Relaxed surfaces of SnC2O4 (C2/c)

Miller indices refer to the conventional cell with roughly a = 10.6 Å, b = 5.8 Å, c = 8.5 Å, beta = 125.2°. A slab's termination, or an adsorbate's site, needn't be the most stable one. Unless it was free, the lattice is the bulk crystal's, which may come from another functional.

A (11-1) slab (12 C, 24 O and 6 Sn atoms), relaxed in r2SCAN+rVV10:
42
Lattice="5.8026 0 0 0.8467 7.2013 0 0 0 26.5803" pbc="T T F"
O 1.143 5 7.108
Sn 3.418 4.302 7.178
O 2.369 2.45 7.778
C 0.723 5.447 8.184
O 5.356 5.896 8.396
C 2.968 1.658 8.554
O 4.862 3.122 8.553
O 2.504 0.596 9.015
C 4.404 2.043 8.973
O 2.851 4.999 9.183
C 1.686 5.458 9.384
O 5.02 1.234 9.723
Sn 4.808 6.615 10.441
O 1.272 5.901 10.468
Sn 0.867 2.564 11.62
O 4.415 3.289 11.603
O 5.614 0.752 12.371
C 3.999 3.718 12.694
O 2.835 4.164 12.911
O 2.364 1.34 12.995
C 1.278 7.141 13.115
C 1.891 0.29 13.465
O 0.805 6.091 13.586
O 6.136 3.267 13.669
C 4.973 3.713 13.886
O 3.357 6.679 14.21
O 4.557 4.142 14.977
Sn 2.302 4.867 14.96
Sn 4.163 0.816 16.139
O 1.896 1.53 16.113
O 3.951 6.197 16.857
C 1.482 1.973 17.197
O 0.318 2.433 17.397
C 4.567 5.388 17.607
O 6.467 6.835 17.566
O 4.109 4.31 18.027
C 6.003 5.773 18.026
O 3.615 1.535 18.185
C 2.446 1.984 18.397
O 0.799 4.981 18.802
Sn 5.554 3.129 19.402
O 2.026 2.431 19.473
